Relaxed crystal structures

Nd3HfSb5 (P63/mcm), relaxed in r2SCAN+rVV10:
{"group": "P6_3/mcm", "cell": {"a": 9.49, "c": 6.273}, "sites": [["Nd", "6g", 0.3819, 0, 0.25], ["Hf", "2b", 0, 0, 0], ["Sb", "4d", "1/3", "2/3", 0], ["Sb", "6g", 0.7391, 0, 0.25]]}

La3TiSb5 (P63/mcm), relaxed in r2SCAN+rVV10:
{"group": "P6_3/mcm", "cell": {"a": 9.566, "c": 6.279}, "sites": [["La", "6g", 0.3819, 0, 0.25], ["Ti", "2b", 0, 0, 0], ["Sb", "4d", "1/3", "2/3", 0], ["Sb", "6g", 0.7518, 0, 0.25]]}

La3NbSb5 (P63/mcm), relaxed in r2SCAN+rVV10:
{"group": "P6_3/mcm", "cell": {"a": 9.578, "c": 6.262}, "sites": [["La", "6g", 0.3825, 0, 0.25], ["Nb", "2b", 0, 0, 0], ["Sb", "4d", "1/3", "2/3", 0], ["Sb", "6g", 0.7458, 0, 0.25]]}

La3MgSb5 (P63/mcm), relaxed in r2SCAN+rVV10:
{"group": "P6_3/mcm", "cell": {"a": 9.607, "c": 6.362}, "sites": [["La", "6g", 0.3809, 0, 0.25], ["Mg", "2b", 0, 0, 0], ["Sb", "4d", "1/3", "2/3", 0], ["Sb", "6g", 0.7371, 0, 0.25]]}

Zr5Sb4 (P63/mcm), relaxed in r2SCAN+rVV10:
{"group": "P6_3/mcm", "cell": {"a": 8.798, "c": 5.912}, "sites": [["Zr", "6g", 0.2812, 0, 0.25], ["Sb", "2b", 0, 0, 0], ["Zr", "4d", "1/3", "2/3", 0], ["Sb", "6g", 0.611, 0, 0.25]]}

K2BaAu3Sb3 (P63/mcm), relaxed in r2SCAN+rVV10:
{"group": "P6_3/mcm", "cell": {"a": 7.979, "c": 10.086}, "sites": [["Au", "6g", 0.3298, 0, 0.25], ["Ba", "2b", 0, 0, 0], ["K", "4d", "1/3", "2/3", 0], ["Sb", "6g", 0.663, 0, 0.25]]}

KBa2Pt3Sb3 (P63/mcm), relaxed in r2SCAN+rVV10:
{"group": "P6_3/mcm", "cell": {"a": 7.789, "c": 10.013}, "sites": [["Pt", "6g", 0.3501, 0, 0.25], ["K", "2b", 0, 0, 0], ["Ba", "4d", "1/3", "2/3", 0], ["Sb", "6g", 0.6824, 0, 0.25]]}

Rb2BaAu3Sb3 (P63/mcm), relaxed in r2SCAN+rVV10:
{"group": "P6_3/mcm", "cell": {"a": 8.009, "c": 10.442}, "sites": [["Au", "6g", 0.3322, 0, 0.25], ["Ba", "2b", 0, 0, 0], ["Rb", "4d", "1/3", "2/3", 0], ["Sb", "6g", 0.6669, 0, 0.25]]}

K2CaCu3Sb3 (P63/mcm), relaxed in r2SCAN:
{"group": "P6_3/mcm", "cell": {"a": 7.557, "c": 9.811}, "sites": [["Cu", "6g", 0.3371, 0, 0.25], ["Ca", "2b", 0, 0, 0], ["K", "4d", "1/3", "2/3", 0], ["Sb", "6g", 0.6755, 0, 0.25]]}

K2SrAu3Sb3 (P63/mcm), relaxed in r2SCAN+rVV10:
{"group": "P6_3/mcm", "cell": {"a": 7.977, "c": 9.668}, "sites": [["Au", "6g", 0.3299, 0, 0.25], ["Sr", "2b", 0, 0, 0], ["K", "4d", "1/3", "2/3", 0], ["Sb", "6g", 0.6656, 0, 0.25]]}

La3ZrSb5 (P63/mcm), relaxed in r2SCAN+rVV10:
{"group": "P6_3/mcm", "cell": {"a": 9.633, "c": 6.374}, "sites": [["La", "6g", 0.3828, 0, 0.25], ["Zr", "2b", 0, 0, 0], ["Sb", "4d", "1/3", "2/3", 0], ["Sb", "6g", 0.7413, 0, 0.25]]}
